Relaxed surfaces of Lu2Ni3Si (P63/mmc)

Miller indices refer to the conventional cell with roughly a = 5.2 Å, c = 7.8 Å. A slab's termination, or an adsorbate's site, needn't be the most stable one. Unless it was free, the lattice is the bulk crystal's, which may come from another functional.

A (10-10) slab (12 Lu, 18 Ni and 6 Si atoms), relaxed in r2SCAN:
36
Lattice="5.089 0 0 0 7.8345 0 0 0 26.9926" pbc="T T F"
Lu 0 4.246 7.488
Lu 0 7.506 7.488
Ni 2.545 5.876 7.715
Ni 1.242 1.959 8.545
Ni 3.847 1.959 8.545
Si 2.545 3.931 8.99
Si 2.545 7.821 8.99
Ni 1.246 5.876 9.8
Ni 3.843 5.876 9.8
Lu 0 0.441 10.532
Lu 0 3.476 10.532
Ni 2.545 1.959 10.616
Lu 2.545 4.382 12.017
Ni 0 5.876 12.045
Lu 2.545 7.37 12.017
Ni 1.27 1.959 12.772
Ni 3.819 1.959 12.772
Si 0 0 13.496
Si 0 3.917 13.496
Ni 1.27 5.876 14.221
Ni 3.819 5.876 14.221
Ni 0 1.959 14.947
Lu 2.545 0.465 14.975
Lu 2.545 3.452 14.975
Ni 2.545 5.876 16.377
Lu 0 4.358 16.461
Lu 0 7.394 16.461
Ni 1.246 1.959 17.192
Ni 3.843 1.959 17.192
Si 2.545 0.014 18.002
Si 2.545 3.903 18.002
Ni 1.242 5.876 18.448
Ni 3.847 5.876 18.448
Ni 2.545 1.959 19.278
Lu 0 0.328 19.505
Lu 0 3.589 19.505

A (10-12) slab (16 Lu, 24 Ni and 8 Si atoms), relaxed in r2SCAN:
48
Lattice="5.089 0 0 0 11.793 0 0 0 26.6688" pbc="T T F"
Lu 0 2.869 7.75
Lu 2.545 9.377 8.221
Ni 1.252 0.186 8.287
Ni 3.837 0.186 8.287
Ni 0 5.502 8.7
Si 0 7.814 8.898
Si 2.545 1.974 9
Lu 2.545 6.189 9.343
Ni 0 10.162 9.349
Ni 1.273 3.729 9.942
Ni 3.816 3.729 9.942
Lu 0 1.155 10.376
Lu 2.545 11.203 10.588
Ni 1.288 8.55 10.814
Ni 3.801 8.55 10.814
Lu 0 5.971 11.246
Ni 2.545 2.125 11.427
Si 0 10.356 11.833
Si 2.545 4.531 11.865
Ni 2.545 6.925 12.309
Lu 0 3.173 12.532
Ni 1.255 0.416 12.873
Ni 3.834 0.416 12.873
Lu 2.545 9.595 13.178
Lu 0 7.93 13.491
Ni 1.29 5.316 13.796
Ni 3.799 5.316 13.796
Lu 2.545 2.559 14.137
Ni 0 10.6 14.359
Si 0 1.201 14.804
Si 2.545 7.169 14.836
Ni 0 3.607 15.242
Lu 2.545 11.554 15.422
Ni 1.256 8.975 15.855
Ni 3.833 8.975 15.855
Lu 0 6.323 16.081
Lu 2.545 4.577 16.293
Ni 1.271 2.003 16.727
Ni 3.818 2.003 16.727
Ni 2.545 7.363 17.32
Lu 0 11.336 17.326
Si 0 3.758 17.669
Si 2.545 9.711 17.771
Ni 2.545 0.23 17.968
Ni 1.292 5.546 18.381
Ni 3.797 5.546 18.381
Lu 0 8.148 18.448
Lu 2.545 2.863 18.919

A (10-11) slab (24 Lu, 36 Ni and 12 Si atoms), relaxed in r2SCAN:
72
Lattice="5.089 0 0 0 17.9782 0 0 0 26.7635" pbc="T T F"
Si 0 3.485 7.869
Lu 2.545 7.124 8.081
Lu 0 16.333 8.085
Ni 0 1.221 8.212
Ni 2.545 10.002 8.237
Lu 2.545 2.226 8.516
Lu 0 11.093 8.487
Ni 1.277 4.823 9.215
Ni 3.812 4.823 9.215
Ni 1.264 13.911 9.371
Ni 3.825 13.911 9.371
Si 0 6.831 9.607
Si 2.545 15.878 9.553
Ni 1.261 8.825 9.86
Ni 3.828 8.825 9.86
Ni 1.279 17.869 9.883
Ni 3.81 17.869 9.883
Lu 2.545 11.45 10.319
Lu 0 2.383 10.494
Ni 0 12.617 11.049
Ni 2.545 3.681 11.113
Lu 2.545 6.536 11.096
Lu 0 15.523 11.08
Si 0 10.245 11.388
Si 2.545 1.249 11.469
Ni 0 7.817 11.812
Ni 2.545 16.811 11.82
Lu 0 5.014 11.877
Lu 2.545 13.988 11.897
Lu 0 0.124 12.538
Lu 2.545 9.17 12.467
Ni 1.286 2.604 13.048
Ni 3.803 2.604 13.048
Ni 1.261 11.603 13.009
Ni 3.828 11.603 13.009
Si 2.545 4.667 13.382
Si 0 13.657 13.382
Ni 1.286 6.731 13.716
Ni 3.803 6.731 13.716
Ni 1.261 15.71 13.755
Ni 3.828 15.71 13.755
Lu 0 9.21 14.225
Lu 2.545 0.164 14.296
Lu 0 4.321 14.886
Ni 2.545 10.502 14.944
Lu 2.545 13.325 14.867
Ni 0 1.518 14.952
Si 2.545 8.086 15.295
Si 0 17.068 15.376
Lu 2.545 2.799 15.668
Ni 2.545 5.654 15.65
Lu 0 11.79 15.684
Ni 0 14.696 15.714
Lu 0 6.952 16.269
Lu 2.545 15.864 16.444
Ni 1.261 0.51 16.903
Ni 3.828 0.51 16.903
Ni 1.279 9.444 16.881
Ni 3.81 9.444 16.881
Si 0 2.504 17.157
Si 2.545 11.435 17.211
Ni 1.264 13.403 17.393
Ni 3.825 13.403 17.393
Ni 1.277 4.512 17.549
Ni 3.812 4.512 17.549
Lu 2.545 7.109 18.248
Lu 0 16.22 18.276
Ni 2.545 17.311 18.527
Ni 0 8.114 18.551
Lu 2.545 2.211 18.683
Lu 0 10.98 18.679
Si 0 5.85 18.894

A (0001) slab (8 Lu, 12 Ni and 4 Si atoms), relaxed in r2SCAN with the first 8 atoms held:
24
Lattice="5.089 0 0 -2.5445 4.4072 0 0 0 29.4141" pbc="T T F"
Lu 2.545 1.469 13.032
Si 0 0 13.496
Lu 0 2.938 13.96
Ni 1.266 0.731 15.455
Ni 3.823 0.731 15.455
Ni 2.545 2.946 15.455
Lu 0 2.938 16.949
Si 0 0 17.413
Ni 1.287 0.743 7.846
Ni 3.802 0.743 7.846
Ni 2.545 2.921 7.846
Lu 0 2.938 8.85
Si 0 0 9.631
Lu 2.545 1.469 10.09
Ni 0 1.469 11.513
Ni -1.272 3.673 11.513
Ni 1.272 3.673 11.513
Lu 2.545 1.469 17.805
Ni 0 1.462 19.406
Ni -1.278 3.676 19.406
Ni 1.278 3.676 19.406
Lu 2.545 1.469 20.741
Si 0 0 21.418
Lu 0 2.938 21.777
